Relaxed structures from a DFT study of these cases:
- bis(ethylcyclopentadienyl)ruthenium adsorbed on amorphous Si2N2O with 1.7 NH2, 3.4 OH and 3.4 NH per nm²
- the reaction O-H* + Ru(EtCp)2 → O-Ru(EtCp)* + EtCpH (Ru(EtCp)2 = bis(ethylcyclopentadienyl)ruthenium) on amorphous Si2N2O with 1.7 NH2, 3.4 OH and 3.4 NH per nm²
- the reaction N-H* + Ru(EtCp)2 → N-Ru(EtCp)* + EtCpH (Ru(EtCp)2 = bis(ethylcyclopentadienyl)ruthenium) on amorphous Si2N2O with 1.7 NH2, 3.4 OH and 3.4 NH per nm²

They can include metastable forms and reference structures, such as a clean host or a free molecule. Learned potentials proposed many of the starting structures, and made any amorphous part.

A slab (C14H42N38O18RuSi35), relaxed in r2SCAN+rVV10 with the first 43 atoms held:
148
Lattice="10.922 0 0 0.0679 10.7905 0 0 0 35" pbc="T T F"
H 0.708 9.594 6
H 10.115 7.177 6.79
N 0.896 10.101 6.853
H 7.608 5.787 6.981
H 4.85 7.588 7.139
H 3.106 3.447 7.18
H 0.412 4.178 7.15
H 6.426 8.573 7.28
H 3.903 5.499 7.486
H 7.761 3.693 7.649
O 9.733 1.228 7.785
H 4.053 0.94 7.923
N 7.094 8.241 7.956
Si 10.594 10.637 7.956
N 2.712 3.195 8.079
Si 4.576 6.609 8.206
Si 7.427 6.565 8.23
Si 10.137 7.73 8.165
N 9.49 9.339 8.226
N 7.232 0.273 8.261
Si 1.631 9.395 8.302
H 3.095 9.39 8.338
N 7.762 3.068 8.436
Si 1.142 3.917 8.402
H 6.286 0.528 8.525
Si 8.35 1.5 8.583
N 0.922 7.84 8.628
Si 3.59 1.934 8.909
Si 7.85 9.495 8.861
N 6.018 6.035 9.082
N 8.939 6.819 9.06
N 0.775 10.541 9.269
N 3.588 7.161 9.469
O 0.424 2.97 9.571
N 1.164 5.246 9.554
Si 1.85 6.815 9.665
O 4.874 2.335 9.835
O 2.588 1.441 10.069
Si 8.107 3.356 10.133
N 8.503 1.684 10.304
N 9.365 4.446 10.44
Si 9.002 6.091 10.548
Si 0.161 4.258 10.594
Si 1.457 0.442 10.607
N 7.654 9.659 10.613
Si 6.164 5.469 10.732
N 6.686 3.829 10.955
Si 3.832 7.177 11.185
Si 7.766 0.537 11.257
Si 5.566 2.566 11.29
O 10.338 6.608 11.288
N 2.101 7.256 11.346
O 2.45 10.038 11.268
N 7.525 6.312 11.393
O 4.798 5.895 11.502
N 0.432 1.043 11.884
N 6.265 1.107 11.972
O 4.383 8.386 12.125
Si 1.803 8.783 12.061
N 0.133 9.111 12.067
O 4.592 3.357 12.299
N 0.428 4.021 12.32
Si 7.959 9.21 12.324
Si 10.429 7.641 12.549
N 8.796 10.73 12.539
Si 10.465 10.615 12.679
Si 0.833 2.42 12.866
Si 8.017 6.418 13.034
N 8.833 7.92 12.975
N 2.449 2.227 13.338
N 6.63 9.326 13.419
Si 5.921 0.172 13.452
Si 3.683 3.368 13.608
Si 3.976 8.976 13.644
Si 10.751 5.073 13.711
N 8.992 5.152 13.746
N 0.368 6.742 13.701
N 2.302 8.684 13.714
N 4.307 10.681 13.767
O 3.195 4.82 14.114
O 10.892 2.151 14.255
N 6.903 6.462 14.307
O 10.729 10.472 14.306
Si 3.239 1.127 14.429
O 6.597 0.987 14.711
Si 6.431 8.088 14.714
O 6.756 3.718 14.762
Si 1.372 7.677 14.776
N 4.371 2.416 14.892
N 4.756 8.174 14.915
Si 7.702 5.032 14.963
N 0.625 4.567 15.146
Si 0.325 0.886 15.227
H 4.215 7.426 15.343
Si 6.035 2.378 15.352
N 2.005 0.69 15.535
Si 2.255 5.015 15.468
H 10.78 9.093 15.517
H 0.33 3.7 15.565
N 2.354 6.685 15.783
O 0.497 8.478 15.902
O 7.28 8.459 16.063
H 2.217 0.018 16.266
H 3.365 3.393 16.441
H 4.841 10.379 16.521
O 10.475 0.999 16.649
H 9.515 1.063 16.601
N 8.147 5.091 16.591
O 2.837 4.159 16.723
H 6.879 9.084 16.684
H 2.211 6.932 16.757
H 8.831 5.769 16.893
N 6.413 2.317 17.015
H 8.231 4.221 17.096
H 6.244 1.456 17.527
C 4.531 10.164 17.534
H 6.157 3.11 17.588
H 4.634 7.93 17.589
H 8.475 10.136 17.837
C 4.404 8.853 18.097
H 7.678 7.275 18.188
H 10.075 7.939 18.292
H 4.012 1.391 18.41
C 4.06 0.319 18.53
C 8.015 10.103 18.815
H 9.898 6.283 18.884
H 3.993 6.16 19.085
C 9.64 7.326 19.085
C 8.121 7.512 19.156
H 7.674 1.474 19.338
Ru 5.867 9.995 19.25
C 3.929 8.98 19.439
C 7.57 0.436 19.614
C 7.757 8.906 19.56
C 3.765 10.378 19.7
H 7.695 6.813 19.881
H 10.113 7.608 20.028
C 4.277 6.55 20.065
H 5.361 6.685 20.068
H 2.487 7.715 20.326
C 3.573 7.865 20.372
H 3.346 0.013 20.628
H 4.02 5.791 20.804
C 7.213 9.307 20.82
C 7.135 10.733 20.856
H 3.79 8.18 21.397
H 6.914 8.633 21.61
H 6.7 0.541 21.675

A slab (C14H42N38O18RuSi35), relaxed in r2SCAN+rVV10 with the first 43 atoms held:
148
Lattice="10.922 0 0 0.0679 10.7905 0 0 0 35" pbc="T T F"
H 0.708 9.594 6
H 10.115 7.177 6.79
N 0.896 10.101 6.853
H 7.608 5.787 6.981
H 4.85 7.588 7.139
H 3.106 3.447 7.18
H 0.412 4.178 7.15
H 6.426 8.573 7.28
H 3.903 5.499 7.486
H 7.761 3.693 7.649
O 9.733 1.228 7.785
H 4.053 0.94 7.923
N 7.094 8.241 7.956
Si 10.594 10.637 7.956
N 2.712 3.195 8.079
Si 4.576 6.609 8.206
Si 7.427 6.565 8.23
Si 10.137 7.73 8.165
N 9.49 9.339 8.226
N 7.232 0.273 8.261
Si 1.631 9.395 8.302
H 3.095 9.39 8.338
N 7.762 3.068 8.436
Si 1.142 3.917 8.402
H 6.286 0.528 8.525
Si 8.35 1.5 8.583
N 0.922 7.84 8.628
Si 3.59 1.934 8.909
Si 7.85 9.495 8.861
N 6.018 6.035 9.082
N 8.939 6.819 9.06
N 0.775 10.541 9.269
N 3.588 7.161 9.469
O 0.424 2.97 9.571
N 1.164 5.246 9.554
Si 1.85 6.815 9.665
O 4.874 2.335 9.835
O 2.588 1.441 10.069
Si 8.107 3.356 10.133
N 8.503 1.684 10.304
N 9.365 4.446 10.44
Si 9.002 6.091 10.548
Si 0.161 4.258 10.594
Si 1.457 0.441 10.608
N 7.653 9.66 10.616
Si 6.16 5.466 10.728
N 6.686 3.829 10.954
Si 3.834 7.181 11.188
Si 7.766 0.539 11.259
Si 5.567 2.565 11.29
O 10.335 6.606 11.294
N 2.103 7.258 11.347
O 2.447 10.037 11.273
N 7.521 6.31 11.383
O 4.797 5.896 11.499
N 0.426 1.042 11.88
N 6.268 1.113 11.976
O 4.389 8.383 12.137
Si 1.803 8.781 12.069
N 0.131 9.107 12.075
O 4.593 3.366 12.292
N 0.42 4.018 12.321
Si 7.956 9.215 12.331
N 8.799 10.732 12.542
Si 10.42 7.64 12.554
Si 10.467 10.615 12.68
Si 0.829 2.414 12.865
Si 7.993 6.411 13.025
N 8.819 7.913 12.975
N 2.448 2.22 13.319
N 6.635 9.348 13.435
Si 5.926 0.196 13.47
Si 3.671 3.372 13.591
Si 10.743 5.071 13.701
N 8.98 5.152 13.748
N 0.364 6.738 13.701
N 2.308 8.682 13.72
Si 3.984 8.984 13.657
N 4.31 10.693 13.77
O 3.156 4.816 14.089
O 10.895 2.149 14.26
N 6.861 6.445 14.281
O 10.744 10.475 14.306
Si 3.243 1.138 14.427
O 6.596 1.043 14.711
Si 6.448 8.096 14.709
Si 1.376 7.669 14.775
N 4.36 2.438 14.879
N 4.776 8.207 14.936
O 6.752 3.771 14.984
Si 7.729 5.073 14.992
Si 0.333 0.886 15.237
N 0.588 4.575 15.154
Si 5.998 2.385 15.421
H 4.245 7.485 15.417
N 2.014 0.721 15.543
H 0.324 3.677 15.528
Si 2.232 5.005 15.453
H 10.808 9.122 15.486
N 2.348 6.669 15.775
O 0.486 8.475 15.886
O 7.343 8.497 16.017
H 2.249 0.144 16.344
H 3.347 3.368 16.413
H 7.806 7.75 16.417
N 8.369 5.366 16.542
H 9.368 5.521 16.599
H 9.539 0.872 16.656
O 10.497 0.962 16.664
O 2.797 4.12 16.692
H 2.332 6.93 16.756
H 5.126 9.786 16.897
N 6.232 2.223 17.101
H 5.34 6.034 17.111
H 8.041 4.842 17.34
H 2.554 9.041 17.255
H 5.926 1.363 17.536
H 5.983 3.003 17.694
C 4.592 9.787 17.835
C 3.238 9.362 18.027
C 5.28 6.181 18.181
H 0.536 8.365 18.344
H 3.232 5.427 18.663
H 7.28 7.048 18.706
C 4.15 5.881 19.003
C 6.306 6.71 19.024
Ru 4.577 8.028 19.122
C 5.123 10.133 19.115
H 1.344 7.149 19.339
H 6.131 10.468 19.317
C 0.783 8.086 19.369
C 2.924 9.445 19.424
H 10.769 7.907 19.901
C 1.599 9.171 20.063
C 4.098 9.922 20.088
H 1.02 10.104 20.071
C 4.466 6.218 20.357
C 5.804 6.732 20.362
H 1.765 8.907 21.112
H 2.54 6.06 21.221
H 6.344 7.083 21.228
H 4.187 10.096 21.15
C 3.582 5.978 21.541
H 3.716 4.939 21.869
H 3.734 7.953 22.406
C 3.842 6.912 22.714
H 4.852 6.785 23.109
H 3.143 6.718 23.529

A slab (C14H42N38O18RuSi35), relaxed in r2SCAN+rVV10 with the first 43 atoms held:
148
Lattice="10.922 0 0 0.0679 10.7905 0 0 0 35" pbc="T T F"
H 0.708 9.594 6
H 10.115 7.177 6.79
N 0.896 10.101 6.853
H 7.608 5.787 6.981
H 4.85 7.588 7.139
H 3.106 3.447 7.18
H 0.412 4.178 7.15
H 6.426 8.573 7.28
H 3.903 5.499 7.486
H 7.761 3.693 7.649
O 9.733 1.228 7.785
H 4.053 0.94 7.923
N 7.094 8.241 7.956
Si 10.594 10.637 7.956
N 2.712 3.195 8.079
Si 4.576 6.609 8.206
Si 7.427 6.565 8.23
Si 10.137 7.73 8.165
N 9.49 9.339 8.226
N 7.232 0.273 8.261
Si 1.631 9.395 8.302
H 3.095 9.39 8.338
N 7.762 3.068 8.436
Si 1.142 3.917 8.402
H 6.286 0.528 8.525
Si 8.35 1.5 8.583
N 0.922 7.84 8.628
Si 3.59 1.934 8.909
Si 7.85 9.495 8.861
N 6.018 6.035 9.082
N 8.939 6.819 9.06
N 0.775 10.541 9.269
N 3.588 7.161 9.469
O 0.424 2.97 9.571
N 1.164 5.246 9.554
Si 1.85 6.815 9.665
O 4.874 2.335 9.835
O 2.588 1.441 10.069
Si 8.107 3.356 10.133
N 8.503 1.684 10.304
N 9.365 4.446 10.44
Si 9.002 6.091 10.548
Si 0.161 4.258 10.594
Si 1.456 0.443 10.606
N 7.652 9.661 10.616
Si 6.164 5.47 10.732
N 6.687 3.83 10.955
Si 3.835 7.182 11.185
Si 7.766 0.54 11.261
Si 5.567 2.565 11.29
O 10.339 6.607 11.287
N 2.104 7.259 11.346
O 2.451 10.042 11.271
N 7.523 6.314 11.393
O 4.8 5.9 11.503
N 0.423 1.043 11.876
N 6.269 1.113 11.984
O 4.39 8.391 12.125
Si 1.805 8.785 12.062
N 0.134 9.11 12.063
O 4.585 3.366 12.283
N 0.427 4.019 12.317
Si 7.959 9.214 12.329
Si 10.429 7.641 12.545
N 8.798 10.733 12.543
Si 10.467 10.614 12.675
Si 0.826 2.415 12.861
Si 8.01 6.423 13.036
N 8.834 7.921 12.973
N 2.445 2.216 13.314
N 6.644 9.336 13.443
Si 5.931 0.185 13.477
Si 3.668 3.368 13.584
Si 3.982 8.976 13.648
Si 10.749 5.072 13.699
N 8.993 5.154 13.73
N 0.37 6.742 13.697
N 2.306 8.685 13.713
N 4.314 10.682 13.777
O 3.169 4.815 14.088
O 10.888 2.147 14.253
N 6.915 6.469 14.327
O 10.746 10.467 14.3
Si 3.241 1.132 14.419
O 6.591 1.021 14.731
Si 6.436 8.102 14.733
O 6.748 3.749 14.824
Si 1.379 7.67 14.77
N 4.359 2.43 14.87
N 4.756 8.168 14.916
Si 7.739 5.036 14.973
N 0.609 4.567 15.141
Si 0.329 0.885 15.226
Si 6.006 2.403 15.372
Si 2.243 5.005 15.45
H 4.214 7.43 15.361
N 2.01 0.726 15.538
H 10.804 9.103 15.516
H 0.308 3.702 15.559
N 2.358 6.671 15.768
O 0.511 8.475 15.9
O 7.246 8.564 16.079
H 2.239 0.139 16.332
H 3.348 3.373 16.428
H 9.531 0.851 16.63
N 8.293 5.071 16.563
O 10.487 0.956 16.653
O 2.82 4.142 16.702
H 2.304 6.926 16.748
H 5.128 10 16.723
H 9.098 5.626 16.81
H 6.722 8.514 16.892
H 5.458 6.073 17.006
N 6.286 2.361 17.059
H 8.193 4.255 17.147
H 2.645 9.095 17.229
H 5.956 1.549 17.561
H 6.033 3.192 17.58
C 4.674 9.928 17.7
C 3.352 9.451 17.965
C 5.429 6.271 18.067
H 0.682 8.446 18.398
H 7.477 7.064 18.494
H 3.385 5.576 18.637
C 4.324 6.018 18.934
C 6.495 6.8 18.857
Ru 4.786 8.16 18.988
C 5.266 10.288 18.952
H 6.267 10.666 19.101
H 1.555 7.205 19.303
C 0.99 8.136 19.398
C 3.111 9.525 19.376
H 0.087 7.928 19.974
C 4.303 10.04 19.977
C 1.832 9.205 20.083
C 6.044 6.872 20.209
H 1.245 10.129 20.161
C 4.696 6.386 20.266
H 6.622 7.232 21.046
H 4.445 10.216 21.033
H 2.064 8.906 21.11
H 2.8 6.328 21.208
C 3.85 6.196 21.486
H 3.944 5.153 21.813
H 4.136 8.164 22.339
C 4.202 7.119 22.645
H 5.218 6.94 23.002
H 3.525 6.962 23.486

A slab (C14H42N38O18RuSi35), relaxed in r2SCAN+rVV10 with the first 43 atoms held:
148
Lattice="10.922 0 0 0.0679 10.7905 0 0 0 35" pbc="T T F"
H 0.708 9.594 6
H 10.115 7.177 6.79
N 0.896 10.101 6.853
H 7.608 5.787 6.981
H 4.85 7.588 7.139
H 3.106 3.447 7.18
H 0.412 4.178 7.15
H 6.426 8.573 7.28
H 3.903 5.499 7.486
H 7.761 3.693 7.649
O 9.733 1.228 7.785
H 4.053 0.94 7.923
N 7.094 8.241 7.956
Si 10.594 10.637 7.956
N 2.712 3.195 8.079
Si 4.576 6.609 8.206
Si 7.427 6.565 8.23
Si 10.137 7.73 8.165
N 9.49 9.339 8.226
N 7.232 0.273 8.261
Si 1.631 9.395 8.302
H 3.095 9.39 8.338
N 7.762 3.068 8.436
Si 1.142 3.917 8.402
H 6.286 0.528 8.525
Si 8.35 1.5 8.583
N 0.922 7.84 8.628
Si 3.59 1.934 8.909
Si 7.85 9.495 8.861
N 6.018 6.035 9.082
N 8.939 6.819 9.06
N 0.775 10.541 9.269
N 3.588 7.161 9.469
O 0.424 2.97 9.571
N 1.164 5.246 9.554
Si 1.85 6.815 9.665
O 4.874 2.335 9.835
O 2.588 1.441 10.069
Si 8.107 3.356 10.133
N 8.503 1.684 10.304
N 9.365 4.446 10.44
Si 9.002 6.091 10.548
Si 0.161 4.258 10.594
Si 1.456 0.442 10.607
N 7.654 9.66 10.616
Si 6.161 5.467 10.728
N 6.686 3.829 10.954
Si 3.834 7.182 11.186
Si 7.766 0.539 11.259
Si 5.567 2.565 11.289
O 10.335 6.605 11.296
N 2.102 7.258 11.347
O 2.446 10.038 11.273
N 7.522 6.31 11.385
O 4.798 5.898 11.501
N 0.424 1.042 11.88
N 6.268 1.112 11.976
O 4.388 8.389 12.128
Si 1.802 8.782 12.067
N 0.13 9.107 12.072
O 4.592 3.366 12.29
N 0.422 4.018 12.321
Si 7.957 9.215 12.331
N 8.799 10.732 12.542
Si 10.421 7.641 12.556
Si 10.467 10.614 12.68
Si 0.828 2.414 12.864
Si 7.997 6.411 13.027
N 8.821 7.913 12.976
N 2.448 2.218 13.316
N 6.636 9.346 13.435
Si 5.927 0.195 13.471
Si 3.67 3.371 13.588
Si 3.983 8.983 13.649
Si 10.746 5.073 13.702
N 8.983 5.152 13.748
N 0.364 6.742 13.706
N 2.307 8.685 13.718
N 4.312 10.69 13.771
O 3.157 4.815 14.086
O 10.896 2.148 14.26
N 6.869 6.445 14.287
O 10.745 10.471 14.306
Si 3.242 1.136 14.425
O 6.598 1.041 14.713
Si 6.447 8.094 14.707
Si 1.379 7.672 14.78
N 4.36 2.436 14.876
N 4.774 8.192 14.919
O 6.75 3.767 14.967
Si 7.73 5.067 14.99
Si 0.334 0.884 15.236
N 0.592 4.576 15.154
Si 5.997 2.385 15.415
H 4.24 7.468 15.393
N 2.015 0.719 15.542
H 0.328 3.678 15.528
Si 2.236 5.006 15.452
H 10.811 9.116 15.511
N 2.355 6.669 15.772
O 0.499 8.475 15.903
O 7.328 8.51 16.021
H 2.25 0.137 16.339
H 3.348 3.364 16.408
H 7.767 7.766 16.451
N 8.356 5.333 16.55
H 9.35 5.516 16.615
H 9.538 0.871 16.652
O 10.496 0.96 16.662
O 2.801 4.118 16.688
H 2.368 6.942 16.75
H 4.919 9.698 16.772
N 6.231 2.234 17.097
H 5.223 5.979 17.123
H 8.051 4.752 17.317
H 2.367 9.1 17.448
H 5.931 1.371 17.532
H 5.957 3.011 17.684
C 4.498 9.75 17.764
C 3.154 9.408 18.123
C 5.163 6.145 18.19
H 3.081 5.489 18.671
H 7.198 6.918 18.705
H 0.488 8.553 18.756
C 4.017 5.904 19.009
C 6.209 6.637 19.032
C 5.192 10.098 18.963
H 6.234 10.376 19.029
Ru 4.539 8.032 19.112
C 3.01 9.544 19.542
H 1.317 7.331 19.726
C 0.815 8.301 19.766
C 4.278 9.973 20.054
C 4.359 6.249 20.35
C 1.753 9.361 20.331
C 5.717 6.704 20.377
H 10.847 8.204 20.39
H 1.227 10.324 20.37
H 8.305 7.782 20.635
H 7.131 9.05 20.975
H 4.497 10.164 21.095
H 3.709 6.174 21.21
C 7.569 8.129 21.362
H 2.02 9.116 21.363
C 6.489 7.082 21.602
H 6.95 6.176 22.016
H 8.101 8.36 22.286
H 5.786 7.439 22.36

A slab (C14H42N38O18RuSi35), relaxed in r2SCAN+rVV10 with the first 43 atoms held:
148
Lattice="10.922 0 0 0.0679 10.7905 0 0 0 35" pbc="T T F"
H 0.708 9.594 6
H 10.115 7.177 6.79
N 0.896 10.101 6.853
H 7.608 5.787 6.981
H 4.85 7.588 7.139
H 3.106 3.447 7.18
H 0.412 4.178 7.15
H 6.426 8.573 7.28
H 3.903 5.499 7.486
H 7.761 3.693 7.649
O 9.733 1.228 7.785
H 4.053 0.94 7.923
N 7.094 8.241 7.956
Si 10.594 10.637 7.956
N 2.712 3.195 8.079
Si 4.576 6.609 8.206
Si 7.427 6.565 8.23
Si 10.137 7.73 8.165
N 9.49 9.339 8.226
N 7.232 0.273 8.261
Si 1.631 9.395 8.302
H 3.095 9.39 8.338
N 7.762 3.068 8.436
Si 1.142 3.917 8.402
H 6.286 0.528 8.525
Si 8.35 1.5 8.583
N 0.922 7.84 8.628
Si 3.59 1.934 8.909
Si 7.85 9.495 8.861
N 6.018 6.035 9.082
N 8.939 6.819 9.06
N 0.775 10.541 9.269
N 3.588 7.161 9.469
O 0.424 2.97 9.571
N 1.164 5.246 9.554
Si 1.85 6.815 9.665
O 4.874 2.335 9.835
O 2.588 1.441 10.069
Si 8.107 3.356 10.133
N 8.503 1.684 10.304
N 9.365 4.446 10.44
Si 9.002 6.091 10.548
Si 0.161 4.258 10.594
Si 1.458 0.44 10.608
N 7.653 9.659 10.61
Si 6.164 5.467 10.73
N 6.686 3.828 10.954
Si 3.832 7.173 11.186
Si 7.765 0.538 11.256
Si 5.566 2.567 11.291
O 10.338 6.61 11.285
N 2.101 7.256 11.346
O 2.451 10.033 11.265
N 7.525 6.31 11.392
O 4.796 5.89 11.499
N 0.439 1.041 11.891
N 6.265 1.109 11.972
O 4.386 8.374 12.135
Si 1.805 8.782 12.063
N 0.135 9.11 12.076
O 4.594 3.356 12.303
N 0.425 4.018 12.321
Si 7.96 9.208 12.316
Si 10.428 7.638 12.549
N 8.797 10.728 12.535
Si 10.465 10.616 12.681
Si 0.839 2.421 12.872
Si 8.015 6.414 13.034
N 8.83 7.918 12.973
Si 5.915 0.173 13.448
N 2.454 2.232 13.352
N 6.625 9.328 13.403
Si 3.694 3.367 13.619
Si 10.749 5.07 13.714
N 0.372 6.735 13.694
N 2.305 8.68 13.715
Si 3.978 8.974 13.65
N 8.989 5.155 13.758
N 4.302 10.68 13.757
O 3.208 4.819 14.127
O 10.896 2.152 14.262
N 6.88 6.458 14.294
O 10.71 10.479 14.313
Si 3.246 1.125 14.435
O 6.595 0.966 14.719
Si 6.44 8.094 14.692
O 6.807 3.69 14.76
Si 1.371 7.67 14.768
N 4.388 2.411 14.898
N 4.77 8.199 14.936
Si 7.688 5.046 14.971
N 0.629 4.565 15.147
Si 0.326 0.886 15.232
Si 6.056 2.37 15.364
H 4.241 7.459 15.393
N 2.005 0.671 15.527
Si 2.258 5.016 15.473
H 10.769 9.1 15.458
H 0.347 3.689 15.554
N 2.35 6.688 15.781
O 0.468 8.477 15.864
O 7.362 8.47 15.996
H 2.262 10.77 16.249
H 7.293 9.385 16.287
H 3.43 3.438 16.449
N 8.052 5.213 16.616
H 4.336 10.013 16.571
H 9.538 1.034 16.654
O 10.5 0.994 16.666
O 2.83 4.151 16.728
H 2.251 6.948 16.755
H 8.48 6.082 16.905
N 6.46 2.352 17.019
H 8.453 4.431 17.113
H 6.43 3.242 17.499
H 6.069 1.63 17.609
C 4.532 10.374 17.571
H 3.207 1.433 17.794
H 1.078 8.637 17.964
C 3.918 0.741 18.22
H 5.989 8.837 18.292
C 5.428 9.739 18.487
C 1.546 8.703 18.936
H 2.876 6.897 19.019
Ru 3.422 9.76 19.344
H 2.823 3.126 19.414
C 4.48 0.83 19.536
C 2.491 7.788 19.495
C 5.437 10.506 19.693
H 0.651 10.572 19.768
C 1.313 9.73 19.898
C 2.921 2.638 20.386
H 5.072 2.67 20.405
H 2.102 1.924 20.486
C 4.265 1.934 20.524
H 4.484 5.954 20.498
H 5.492 7.4 20.507
H 6.018 10.292 20.579
C 2.85 8.241 20.806
C 2.112 9.447 21.047
C 4.875 6.752 21.132
H 2.807 3.405 21.153
H 4.376 1.526 21.533
C 3.75 7.549 21.78
H 5.511 6.291 21.888
H 2.16 10.036 21.952
H 3.141 6.878 22.4
H 4.166 8.296 22.462

A slab (C14H42N38O18RuSi35), relaxed in r2SCAN+rVV10 with the first 43 atoms held:
148
Lattice="10.922 0 0 0.0679 10.7905 0 0 0 35" pbc="T T F"
H 0.708 9.594 6
H 10.115 7.177 6.79
N 0.896 10.101 6.853
H 7.608 5.787 6.981
H 4.85 7.588 7.139
H 3.106 3.447 7.18
H 0.412 4.178 7.15
H 6.426 8.573 7.28
H 3.903 5.499 7.486
H 7.761 3.693 7.649
O 9.733 1.228 7.785
H 4.053 0.94 7.923
N 7.094 8.241 7.956
Si 10.594 10.637 7.956
N 2.712 3.195 8.079
Si 4.576 6.609 8.206
Si 7.427 6.565 8.23
Si 10.137 7.73 8.165
N 9.49 9.339 8.226
N 7.232 0.273 8.261
Si 1.631 9.395 8.302
H 3.095 9.39 8.338
N 7.762 3.068 8.436
Si 1.142 3.917 8.402
H 6.286 0.528 8.525
Si 8.35 1.5 8.583
N 0.922 7.84 8.628
Si 3.59 1.934 8.909
Si 7.85 9.495 8.861
N 6.018 6.035 9.082
N 8.939 6.819 9.06
N 0.775 10.541 9.269
N 3.588 7.161 9.469
O 0.424 2.97 9.571
N 1.164 5.246 9.554
Si 1.85 6.815 9.665
O 4.874 2.335 9.835
O 2.588 1.441 10.069
Si 8.107 3.356 10.133
N 8.503 1.684 10.304
N 9.365 4.446 10.44
Si 9.002 6.091 10.548
Si 0.161 4.258 10.594
Si 1.458 0.44 10.607
N 7.653 9.661 10.616
Si 6.16 5.466 10.727
N 6.686 3.828 10.955
Si 3.833 7.18 11.189
Si 7.765 0.539 11.26
Si 5.567 2.565 11.29
O 10.334 6.604 11.297
N 2.102 7.257 11.348
O 2.447 10.036 11.275
N 7.521 6.31 11.382
O 4.796 5.894 11.499
N 0.425 1.042 11.877
N 6.267 1.112 11.977
O 4.386 8.38 12.142
Si 1.804 8.78 12.071
N 0.131 9.106 12.072
O 4.592 3.364 12.293
N 0.421 4.019 12.32
Si 7.955 9.216 12.33
N 8.799 10.732 12.541
Si 10.418 7.641 12.556
Si 10.467 10.613 12.677
Si 0.827 2.414 12.861
Si 7.992 6.411 13.023
N 8.817 7.913 12.974
N 2.445 2.218 13.32
N 6.634 9.348 13.434
Si 5.922 0.195 13.472
Si 3.669 3.369 13.591
Si 10.741 5.072 13.701
N 8.978 5.152 13.745
N 0.36 6.742 13.707
N 2.306 8.681 13.724
Si 3.983 8.981 13.662
N 4.307 10.69 13.773
O 3.155 4.813 14.087
O 10.888 2.149 14.251
N 6.858 6.443 14.278
O 10.747 10.469 14.301
Si 3.238 1.136 14.43
O 6.594 1.04 14.714
Si 6.449 8.095 14.705
Si 1.373 7.67 14.783
N 4.357 2.435 14.881
N 4.779 8.206 14.942
O 6.748 3.768 14.974
Si 7.725 5.069 14.987
Si 0.325 0.887 15.228
N 0.586 4.574 15.153
Si 5.996 2.384 15.42
H 4.254 7.472 15.411
N 2.005 0.726 15.547
H 0.322 3.675 15.526
Si 2.231 5.002 15.452
H 10.803 9.108 15.527
N 2.35 6.664 15.774
O 0.5 8.471 15.911
O 7.362 8.498 16.001
H 2.234 0.138 16.341
H 3.345 3.363 16.412
H 7.794 7.745 16.425
N 8.361 5.357 16.539
H 9.514 0.883 16.629
O 10.473 0.972 16.646
H 9.359 5.519 16.596
O 2.791 4.112 16.689
H 2.336 6.924 16.755
H 2.934 9.041 16.986
N 6.237 2.231 17.1
H 5.369 5.973 17.128
H 5.516 9.817 17.059
H 8.038 4.819 17.329
H 5.938 1.373 17.545
H 5.99 3.015 17.69
C 3.475 9.357 17.865
C 4.838 9.789 17.899
C 5.295 6.123 18.196
H 0.576 0.09 18.745
H 3.218 5.428 18.65
H 7.313 6.924 18.755
H 1.093 8.411 18.867
C 4.144 5.857 19.001
C 6.321 6.625 19.056
Ru 4.628 7.991 19.112
C 2.944 9.392 19.196
C 5.157 10.099 19.257
C 1.537 9.091 19.6
H 6.113 10.444 19.623
C 0.687 10.36 19.702
C 3.992 9.859 20.049
H 10.586 10.118 19.997
H 1.034 0.256 20.443
C 4.447 6.189 20.357
C 5.798 6.666 20.385
H 1.542 8.569 20.562
H 3.911 10.011 21.115
H 2.5 6.051 21.167
H 6.334 7 21.259
C 3.532 5.971 21.52
H 3.653 4.937 21.867
H 3.632 7.957 22.37
C 3.756 6.922 22.689
H 4.761 6.818 23.101
H 3.048 6.721 23.493
